Relaxed structures from a DFT study of Be on Ga's site at the Ga core of the 90° Shockley partial in GaAs (F-43m)

They can include metastable forms and reference structures, such as a clean host or a free molecule. Learned potentials proposed many of the starting structures, and made any amorphous part.

The defect in the dipole's cell (As288BeGa287, charge +1), relaxed in r2SCAN:
576
Lattice="19.6274 -19.6999 0.0151 21.968 19.6999 -0.0305 0 0 16.0337" pbc="T T T"
As 20.437 -16.826 0.018
Ga 22.728 -15.994 0.02
As 15.679 -13.533 0.014
As 22.623 -13.538 0.012
Ga 18.001 -12.712 0.015
As 10.979 -10.256 0.025
As 17.969 -10.251 0.008
Ga 20.289 -9.437 0.005
As 20.325 -6.977 0
Ga 22.643 -6.154 -0.003
Ga 29.508 -6.205 0.014
Ga 8.609 -6.109 0.02
As 29.564 -3.746 0.007
As 8.536 -3.641 0.026
Ga 3.818 -2.866 0.022
Ga 1.117 0.416 0.029
As 35.446 2.824 0.005
Ga 23.468 3.711 -0.014
Ga 37.758 3.708 -0.008
As 30.599 6.103 0.031
As 23.579 6.165 -0.008
Ga 18.982 6.975 -0.014
Ga 25.91 6.978 -0.001
Ga 32.937 6.953 0.002
As 19.012 9.424 -0.004
As 25.949 9.441 -0.002
Ga 14.426 10.198 0.014
Ga 21.311 10.257 -0.01
Ga 28.276 10.265 0.012
As 21.279 12.713 -0.011
As 28.257 12.735 -0.002
Ga 16.687 13.458 -0.013
Ga 23.583 13.54 -0.011
As 23.48 15.997 -0.018
Ga 18.851 16.795 -0.019
As 3.469 -0.415 0.094
Ga 8.01 0.443 0.089
Ga 30.585 3.617 0.084
As 14.404 12.638 0.063
Ga 31.874 -3.019 0.212
As 32.432 -0.629 0.724
As 34.726 -0.62 1.742
Ga 11.053 0.676 1.775
As 12.224 -3.6 1.885
As 28.791 -0.477 1.943
Ga 24.328 0.428 1.924
As 10.9 3.059 1.939
Ga 8.699 7.02 1.94
As 16.985 -16.818 2.015
Ga 19.289 -15.986 2.021
As 19.17 -13.534 2.016
As 26.045 -13.499 1.993
Ga 14.471 -12.749 2.019
Ga 21.475 -12.715 2.013
As 14.465 -10.266 2.013
As 21.44 -10.26 2.007
As 28.305 -10.252 1.985
Ga 30.621 -9.521 1.987
Ga 9.813 -9.402 2.033
Ga 16.801 -9.44 2.016
Ga 23.741 -9.433 2.006
As 30.609 -7.091 2
As 16.842 -6.97 2.016
As 23.77 -6.981 2
As 9.821 -6.909 2.024
Ga 19.18 -6.159 2.006
Ga 26.074 -6.174 1.996
Ga 12.17 -6.087 1.956
As 5.037 -3.665 2.033
As 19.307 -3.697 2.006
As 26.167 -3.717 1.991
Ga 35.108 -3.04 2.006
Ga 14.642 -2.855 1.954
Ga 21.646 -2.861 1.992
Ga 28.472 -2.935 2.008
As 15.069 -0.4 2.006
As 21.971 -0.413 1.973
Ga 17.443 0.429 1.984
Ga 39.277 0.429 1.974
As 4.251 2.876 2.007
As 17.67 2.876 1.971
As 24.63 2.873 1.979
Ga 34.156 3.57 2.01
Ga 19.995 3.699 1.98
Ga 27.006 3.669 1.993
Ga 6.502 3.765 1.971
Ga 13.23 3.775 1.961
As 27.084 6.137 1.998
As 34.1 6.071 1.997
As 13.247 6.205 1.979
As 20.113 6.152 1.991
Ga 29.433 6.939 2.041
Ga 15.555 6.965 1.996
Ga 22.426 6.985 1.994
As 15.571 9.404 2.016
As 22.468 9.443 1.997
As 29.459 9.427 2.016
Ga 17.862 10.228 2.001
Ga 24.784 10.27 1.999
As 17.829 12.678 2.003
As 24.764 12.733 1.996
Ga 20.114 13.517 1.994
Ga 27.083 13.571 2.004
As 20.007 15.972 1.984
Ga 22.287 16.813 1.984
As 21.966 19.27 1.991
Ga 32.892 -6.308 2.109
Ga 7.357 -2.786 2.065
Ga 4.673 0.432 2.075
As 31.707 2.77 2.137
As 32.856 -3.876 2.236
As 7.082 -0.326 2.215
Ga 31.035 0.395 2.451
As 11.744 -0.417 3.82
Ga 11.143 -2.831 3.949
As 38.082 -0.432 3.918
Ga 27.646 0.403 3.897
Ga 35.697 0.412 3.88
As 20.445 -16.825 4.022
Ga 22.735 -15.993 4.028
As 15.676 -13.545 4.019
As 22.619 -13.544 4.018
Ga 17.999 -12.721 4.018
Ga 24.907 -12.719 4.014
As 10.979 -10.267 4.031
As 17.971 -10.261 4.014
As 24.865 -10.274 4.007
Ga 27.16 -9.475 3.995
Ga 13.304 -9.4 4.011
Ga 20.291 -9.444 4.01
As 20.328 -6.985 4.005
As 27.159 -7.043 4
As 13.322 -6.91 3.994
Ga 29.471 -6.34 4.004
Ga 22.642 -6.156 4.002
Ga 15.675 -6.112 4.011
Ga 8.664 -6.026 4.037
As 29.463 -3.924 3.995
As 36.24 -3.772 4.03
As 22.761 -3.7 3.994
As 15.765 -3.635 4.011
As 8.674 -3.515 4.047
Ga 3.79 -2.876 4.025
Ga 18.152 -2.855 3.998
Ga 25.076 -2.876 3.991
As 3.461 -0.42 4.024
As 18.47 -0.406 4.029
As 25.346 -0.423 3.963
Ga 1.137 0.421 3.999
Ga 20.842 0.425 3.988
As 28.145 2.827 4.02
As 14.279 2.902 3.973
As 21.13 2.873 3.982
As 35.418 2.855 3.997
As 7.557 3.007 4.017
Ga 16.589 3.697 3.996
Ga 23.471 3.702 3.982
Ga 37.756 3.696 3.982
Ga 9.811 3.868 4.006
As 16.672 6.144 4.003
As 23.586 6.162 3.993
As 9.83 6.279 3.96
Ga 32.939 6.938 4.011
Ga 12.138 7.011 3.992
Ga 18.976 6.962 3.998
Ga 25.919 6.984 3.998
As 12.131 9.438 4
As 19.008 9.413 4.001
As 25.964 9.453 4
Ga 14.439 10.19 4.03
Ga 21.306 10.249 4.001
Ga 28.295 10.292 4.012
As 21.273 12.705 3.998
As 28.299 12.777 4.005
Ga 16.689 13.477 4.015
Ga 23.574 13.531 3.997
As 23.461 15.986 3.99
Ga 18.854 16.815 3.981
Ga 14.038 0.467 4.052
Ga 30.568 3.608 4.132
As 30.593 6.095 4.073
As 14.423 12.619 4.073
Ga 31.672 -3.047 4.239
Ga 8.064 0.624 4.337
As 31.156 -0.642 4.768
Ga 10.273 0.623 5.447
As 28.852 -0.627 5.756
As 34.783 -0.483 5.929
Ga 39.258 0.417 5.932
As 10.932 2.946 5.937
As 16.963 -16.827 6.02
Ga 19.276 -15.999 6.026
As 19.161 -13.543 6.025
As 26.037 -13.497 6.036
Ga 14.509 -12.707 6.023
Ga 21.469 -12.725 6.025
As 21.432 -10.269 6.017
As 14.485 -10.238 6.012
As 28.304 -10.243 6.007
Ga 30.612 -9.488 6.025
Ga 9.813 -9.404 6.035
Ga 16.814 -9.423 6.013
Ga 23.733 -9.445 6.01
As 30.606 -7.058 6.032
As 16.85 -6.959 6.003
As 23.757 -6.995 6.008
As 9.823 -6.912 6.038
Ga 19.186 -6.152 6.004
Ga 26.061 -6.203 6.006
Ga 12.169 -6.071 6.02
As 26.128 -3.757 6.003
As 4.995 -3.704 6.024
As 19.31 -3.695 5.992
As 12.223 -3.582 6.03
Ga 28.429 -3.033 5.98
Ga 21.648 -2.862 5.994
Ga 35.083 -2.947 6.017
Ga 7.296 -2.816 6.039
Ga 14.631 -2.786 6.045
As 21.964 -0.414 5.987
Ga 17.316 0.426 6.05
Ga 24.291 0.439 5.978
As 4.225 2.877 6.028
As 17.689 2.866 6.003
As 24.605 2.883 5.997
Ga 13.219 3.741 6.001
Ga 20.009 3.69 5.994
Ga 26.967 3.696 5.995
Ga 34.236 3.687 6.04
Ga 6.481 3.765 6.046
As 20.116 6.147 6.001
As 34.154 6.149 6.014
As 13.252 6.179 5.991
As 27.07 6.157 6.01
Ga 8.695 7.026 5.986
Ga 15.554 6.963 6.016
Ga 22.429 6.975 5.999
Ga 29.416 6.967 6.049
As 15.573 9.402 6.034
As 22.465 9.433 6.003
As 29.452 9.444 6.025
Ga 17.868 10.22 6.008
Ga 24.78 10.254 6.005
As 17.841 12.666 6.007
As 24.749 12.713 6.001
Ga 20.118 13.528 6.001
Ga 27.063 13.541 6.004
As 20.01 15.986 5.99
Ga 22.292 16.825 5.993
As 21.987 19.285 5.972
Ga 32.901 -6.294 6.088
As 6.744 -0.405 6.124
Ga 4.464 0.416 6.073
As 32.87 -3.86 6.169
As 14.919 -0.333 6.172
As 31.908 2.821 6.151
Ga 32.554 0.439 6.458
As 10.175 -0.393 7.707
Ga 10.807 -2.783 7.936
As 25.501 -0.42 7.919
Ga 27.897 0.417 7.887
Ga 35.937 0.388 7.885
As 20.43 -16.827 8.037
Ga 22.719 -15.995 8.042
As 15.68 -13.534 8.031
As 22.62 -13.538 8.031
Ga 18.002 -12.712 8.03
Ga 24.9 -12.676 8.028
As 10.979 -10.256 8.042
As 17.969 -10.251 8.021
As 24.877 -10.233 8.019
Ga 13.313 -9.421 8.02
Ga 20.29 -9.436 8.02
Ga 27.179 -9.427 8.011
As 20.325 -6.976 8.013
As 27.201 -6.983 8.014
As 13.354 -6.946 8
Ga 22.642 -6.152 8.011
Ga 29.509 -6.207 8.033
Ga 8.591 -6.123 8.043
Ga 15.701 -6.138 8.012
As 36.232 -3.796 8.004
As 8.5 -3.666 8.049
As 15.826 -3.678 8.003
As 22.763 -3.691 8.002
As 29.565 -3.748 8.025
Ga 3.809 -2.867 8.042
Ga 18.188 -2.867 8.002
Ga 25.083 -2.862 8
As 18.533 -0.424 7.986
As 38.237 -0.437 7.972
Ga 20.853 0.427 7.98
As 35.448 2.824 8.022
As 7.626 2.884 8.017
As 21.131 2.873 8.005
As 28.18 2.856 7.976
As 14.354 3.011 8.022
Ga 23.465 3.709 8.003
Ga 37.76 3.708 8.009
Ga 9.864 3.788 7.959
Ga 16.636 3.756 8.009
As 30.599 6.103 8.047
As 9.836 6.218 7.971
As 16.707 6.188 8.018
As 23.577 6.162 8.009
Ga 12.136 6.986 8.002
Ga 19.001 6.992 8.009
Ga 25.907 6.974 8.016
Ga 32.937 6.953 8.019
As 12.133 9.413 8.002
As 19.022 9.438 8.015
As 25.944 9.435 8.015
Ga 14.43 10.205 8.041
Ga 21.319 10.264 8.008
Ga 28.269 10.256 8.03
As 21.281 12.719 8.007
As 28.244 12.721 8.016
Ga 16.69 13.463 8.005
Ga 23.583 13.542 8.007
As 23.474 15.997 8
Ga 18.854 16.798 7.999
As 3.453 -0.416 8.117
Ga 1.11 0.416 8.051
Ga 7.887 0.405 8.114
Ga 30.584 3.617 8.099
As 14.406 12.643 8.081
Ga 31.876 -3.019 8.229
Ga 13.871 0.633 8.265
As 32.433 -0.629 8.74
Ga 11.642 0.634 9.344
As 34.727 -0.619 9.759
As 12.241 -3.563 9.883
Ga 24.335 0.429 9.932
As 10.973 2.95 9.932
As 16.984 -16.818 10.035
Ga 19.288 -15.986 10.042
As 19.169 -13.533 10.034
As 26.045 -13.503 10.014
Ga 14.471 -12.748 10.036
Ga 21.474 -12.714 10.033
As 14.466 -10.265 10.03
As 21.438 -10.259 10.024
As 28.304 -10.251 10.006
Ga 30.619 -9.517 10.024
Ga 9.816 -9.394 10.05
Ga 16.802 -9.439 10.027
Ga 23.739 -9.431 10.024
As 30.608 -7.088 10.024
As 16.844 -6.971 10.023
As 23.768 -6.978 10.017
As 9.83 -6.9 10.038
Ga 19.18 -6.158 10.018
Ga 26.072 -6.17 10.015
Ga 12.176 -6.05 9.968
As 19.31 -3.697 10.013
As 26.164 -3.714 10.007
Ga 35.109 -3.039 10.024
Ga 21.648 -2.859 10.004
Ga 28.471 -2.935 10.024
Ga 14.679 -2.794 9.985
As 28.787 -0.477 9.957
As 15.214 -0.383 10.034
As 21.985 -0.412 9.972
Ga 17.504 0.425 10.011
Ga 39.283 0.429 9.999
As 4.241 2.873 10.03
As 17.7 2.876 10.018
As 24.633 2.875 9.995
Ga 34.156 3.571 10.026
Ga 20.006 3.703 10.013
Ga 27.007 3.67 10.009
Ga 6.494 3.757 9.996
Ga 13.226 3.82 10.028
As 27.085 6.139 10.014
As 34.1 6.071 10.014
As 13.266 6.24 10.02
As 20.123 6.155 10.013
Ga 8.7 7.021 9.971
Ga 15.569 6.984 10.025
Ga 22.431 6.988 10.014
As 15.581 9.419 10.039
As 22.47 9.445 10.015
As 29.462 9.43 10.033
Ga 17.869 10.24 10.021
Ga 24.785 10.27 10.018
As 17.834 12.687 10.021
As 24.761 12.731 10.015
Ga 20.118 13.523 10.013
Ga 27.079 13.567 10.023
As 20.01 15.977 10.004
Ga 22.29 16.816 10.005
As 21.974 19.274 10.021
Ga 32.892 -6.306 10.129
As 5.027 -3.671 10.052
Ga 7.344 -2.792 10.096
Ga 4.651 0.427 10.108
Ga 29.434 6.942 10.058
As 31.706 2.77 10.152
As 32.857 -3.875 10.254
As 7.035 -0.339 10.262
Ga 31.032 0.395 10.466
As 11.783 -0.344 11.671
Ga 11.192 -2.731 11.939
As 38.08 -0.432 11.937
Ga 27.645 0.405 11.914
Ga 35.695 0.413 11.898
As 20.444 -16.825 12.045
Ga 22.734 -15.994 12.049
As 15.676 -13.545 12.036
As 22.618 -13.544 12.038
Ga 17.999 -12.72 12.035
Ga 24.908 -12.719 12.03
As 10.98 -10.264 12.046
As 17.97 -10.26 12.03
As 24.864 -10.273 12.025
Ga 27.159 -9.474 12.015
Ga 13.303 -9.393 12.025
Ga 20.29 -9.442 12.028
As 20.327 -6.983 12.021
As 27.157 -7.041 12.018
As 13.325 -6.901 12.003
Ga 29.469 -6.338 12.025
Ga 22.641 -6.153 12.019
Ga 15.684 -6.126 12.023
Ga 8.676 -6.006 12.047
As 29.46 -3.922 12.012
As 36.24 -3.771 12.048
As 15.79 -3.66 12.015
As 22.759 -3.697 12.01
Ga 3.794 -2.876 12.047
Ga 18.174 -2.861 12.016
Ga 25.075 -2.873 12.008
As 18.574 -0.421 12.024
As 25.344 -0.42 11.981
Ga 1.147 0.421 12.035
Ga 20.908 0.426 12.009
Ga 14.069 0.504 11.982
As 28.146 2.828 12.037
As 21.15 2.876 12.009
As 35.416 2.855 12.015
As 7.591 3.006 12.022
Ga 16.523 3.684 12.003
Ga 23.484 3.707 12.004
Ga 37.755 3.697 12
Ga 9.876 3.823 11.975
As 16.674 6.137 12.024
As 9.85 6.25 11.959
As 23.593 6.167 12.012
Ga 32.939 6.941 12.027
Ga 18.969 6.961 12.014
Ga 25.924 6.988 12.016
As 12.133 9.426 12.029
As 19.009 9.412 12.019
As 25.969 9.458 12.017
Ga 21.306 10.25 12.019
Ga 28.3 10.3 12.028
As 21.274 12.706 12.017
As 28.309 12.785 12.02
Ga 16.689 13.478 12.034
Ga 23.575 13.533 12.016
As 23.464 15.988 12.011
Ga 18.854 16.815 12
As 8.709 -3.496 12.054
As 3.476 -0.419 12.075
As 14.21 2.952 12.088
Ga 30.568 3.61 12.148
As 30.594 6.096 12.09
Ga 12.158 6.994 12.052
Ga 14.436 10.191 12.052
As 14.423 12.62 12.092
Ga 31.67 -3.046 12.257
Ga 8.095 0.624 12.339
As 31.153 -0.641 12.784
Ga 10.369 0.75 13.315
As 28.849 -0.625 13.773
As 34.779 -0.483 13.944
As 11.085 3.014 13.911
Be 13.199 3.751 13.925
As 16.963 -16.826 14.038
Ga 19.275 -15.997 14.045
As 19.16 -13.542 14.043
As 26.046 -13.498 14.048
Ga 14.507 -12.705 14.039
Ga 21.468 -12.723 14.041
As 21.431 -10.268 14.035
As 28.309 -10.253 14.017
As 14.484 -10.236 14.026
Ga 30.616 -9.489 14.043
Ga 16.816 -9.428 14.032
Ga 23.732 -9.444 14.026
As 16.854 -6.967 14.021
As 23.755 -6.994 14.025
As 9.831 -6.903 14.048
Ga 19.189 -6.157 14.025
Ga 26.06 -6.202 14.023
Ga 12.174 -6.058 14.027
As 26.126 -3.756 14.021
As 5.016 -3.695 14.041
As 19.318 -3.699 14.015
As 12.231 -3.564 14.028
Ga 28.427 -3.03 13.998
Ga 14.654 -2.854 14.048
Ga 21.656 -2.863 14.017
Ga 35.08 -2.947 14.034
Ga 7.328 -2.821 14.041
As 15.074 -0.409 14.011
As 21.985 -0.416 14.024
Ga 17.449 0.434 14.013
Ga 24.306 0.44 14.008
Ga 39.254 0.418 13.952
As 4.242 2.879 14.043
As 17.684 2.879 14.004
As 24.615 2.885 14.018
Ga 20.007 3.695 14.01
Ga 26.974 3.699 14.014
Ga 6.5 3.764 14.037
As 13.25 6.017 13.991
As 20.118 6.15 14.016
As 27.075 6.16 14.028
As 34.153 6.15 14.03
Ga 15.495 6.934 14.013
Ga 8.71 7.011 13.977
Ga 22.43 6.978 14.016
As 15.564 9.38 14.048
As 22.468 9.435 14.02
As 29.456 9.45 14.041
Ga 17.856 10.207 14.022
Ga 24.784 10.259 14.021
As 17.837 12.656 14.024
As 24.757 12.718 14.018
Ga 20.114 13.523 14.018
Ga 27.073 13.549 14.018
As 20.008 15.982 14.008
Ga 22.291 16.822 14.012
As 21.982 19.283 13.994
Ga 9.817 -9.398 14.05
As 30.605 -7.059 14.052
Ga 32.9 -6.294 14.105
Ga 4.524 0.423 14.11
Ga 34.235 3.687 14.057
Ga 29.419 6.971 14.066
As 32.868 -3.86 14.186
As 6.832 -0.403 14.165
As 31.907 2.822 14.168
Ga 32.551 0.44 14.475
As 10.449 -0.323 15.716
As 25.506 -0.421 15.948
Ga 27.9 0.417 15.909
Ga 35.932 0.388 15.9
As 14.206 3.085 15.867
Ga 9.883 3.798 15.867
Ga 12.161 6.952 15.949
Ga 24.904 -12.677 16.036
As 24.878 -10.234 16.033
Ga 13.312 -9.424 16.035
Ga 27.182 -9.434 16.019
As 27.201 -6.987 16.029
As 13.351 -6.948 16.011
Ga 15.703 -6.157 16.032
As 36.23 -3.8 16.02
As 15.835 -3.695 16.024
As 22.765 -3.693 16.025
Ga 18.198 -2.874 16.023
Ga 25.085 -2.862 16.02
Ga 10.859 -2.773 15.97
As 18.531 -0.428 16.018
As 38.229 -0.44 15.987
Ga 20.859 0.426 16.012
Ga 14.431 0.727 16.012
As 7.649 2.899 16.02
As 21.133 2.873 16.017
As 28.183 2.856 15.996
Ga 16.57 3.735 15.998
As 9.845 6.223 15.978
As 16.679 6.172 16.015
As 12.139 9.388 16.01
